Relaxed surfaces of YVNi2Sn2 (R3m)

Miller indices refer to the conventional cell with roughly a = 4.3 Å, c = 21.5 Å. A slab's termination, or an adsorbate's site, needn't be the most stable one. Unless it was free, the lattice is the bulk crystal's, which may come from another functional.

A (0001) slab (4 Ni, 4 Sn, 2 V and 2 Y atoms), relaxed in r2SCAN with the first 6 atoms held:
12
Lattice="4.2552 0 0 -2.1276 3.6851 0 0 0 27.7375" pbc="T T F"
V 2.128 1.228 11.208
Ni 0 2.457 12.042
Sn 0 0 12.864
Y 0 2.457 14.873
Ni 0 0 16.095
Sn 2.128 1.228 16.822
Y 0 0 7.611
Ni 2.128 1.228 8.862
Sn 0 2.457 9.575
V 0 0 18.425
Ni 2.128 1.228 19.27
Sn 0 2.457 19.86

A (11-20) slab (10 Ni, 10 Sn, 5 V and 5 Y atoms), relaxed in r2SCAN:
30
Lattice="7.3703 0 0 2.4568 7.2232 0 0 0 23.8105" pbc="T T F"
Sn 2.489 1.971 7.506
Ni 4.913 1.235 7.649
Sn 7.251 4.997 7.562
Y 2.453 7.079 7.554
V 4.819 3.602 7.983
Ni 2.431 4.383 8.009
Ni 1.261 1.116 9.687
Sn 6.223 1.907 9.737
Y 6.235 7.221 9.678
V 1.24 3.582 9.822
Ni 6.092 4.367 9.86
Sn 3.714 5.381 9.881
Y 7.358 0.044 11.905
Ni 4.935 1.227 11.905
Sn 2.47 1.908 11.905
V 4.901 3.553 11.905
Ni 2.467 4.389 11.905
Sn 7.382 5.248 11.905
Sn 3.714 5.381 13.93
V 1.24 3.582 13.989
Ni 6.092 4.367 13.951
Ni 1.261 1.116 14.123
Sn 6.223 1.907 14.074
Y 6.235 7.221 14.132
V 4.819 3.602 15.827
Ni 2.431 4.383 15.801
Ni 4.913 1.235 16.162
Sn 7.251 4.997 16.249
Sn 2.489 1.971 16.304
Y 2.453 7.079 16.256

A (01-12) slab (8 Ni, 8 Sn, 4 V and 4 Y atoms), relaxed in r2SCAN with the first 12 atoms held:
24
Lattice="4.2552 0 0 0 7.6296 0 0 0 27.5765" pbc="T T F"
Sn 2.128 3.734 11.139
Sn 0 0.246 11.25
Ni 0 2.56 12.037
Ni 2.128 6.792 12.179
V 2.128 1.374 12.931
Y 0 5.24 12.949
Sn 0 2.547 14.628
Sn 2.128 6.689 14.739
Ni 2.128 1.373 15.526
Ni 0 5.605 15.668
V 0 0.187 16.42
Y 2.128 4.053 16.438
Sn 2.128 1.423 7.901
Sn 0 4.945 7.927
Ni 0 0.28 8.577
Ni 2.128 3.751 8.635
V 0 2.546 9.386
Y 2.128 6.444 9.483
Sn 2.128 1.454 18.136
Sn 0 5.379 18.258
Ni 0 0.15 18.916
Ni 2.128 4.251 19.19
V 2.128 6.623 19.471
Y 0 2.787 20.052

A (10-14) slab (10 Ni, 10 Sn, 5 V and 5 Y atoms), relaxed in r2SCAN with the first 12 atoms held:
30
Lattice="4.2552 0 0 0 8.736 0 0 0 29.1605" pbc="T T F"
Ni 0 6.968 12.121
Ni 0 2.236 12.37
Sn 0 0.215 13.744
Y 2.128 6.649 13.824
V 2.128 2.236 13.855
Sn 0 4.297 13.938
Ni 2.128 0.305 15.168
Ni 2.128 4.308 15.417
Sn 2.128 2.288 16.791
V 0 4.309 16.902
Y 0 8.722 16.871
Sn 2.128 6.37 16.985
Sn 0 4.903 7.529
Y 2.128 2.457 7.662
Sn 0 0.022 7.902
V 2.128 6.777 7.942
Ni 2.128 4.779 9.102
Ni 2.128 0.209 9.405
Sn 2.128 6.872 10.719
V 0 0.188 10.836
Y 0 4.568 10.771
Sn 2.128 2.267 10.861
Ni 0 2.419 18.303
Ni 0 6.298 18.396
V 2.128 6.398 19.709
Y 2.128 2.027 20.013
Sn 0 4.384 20.043
Sn 0 8.37 20.067
Ni 2.128 4.939 21.285
Ni 2.128 7.856 21.285
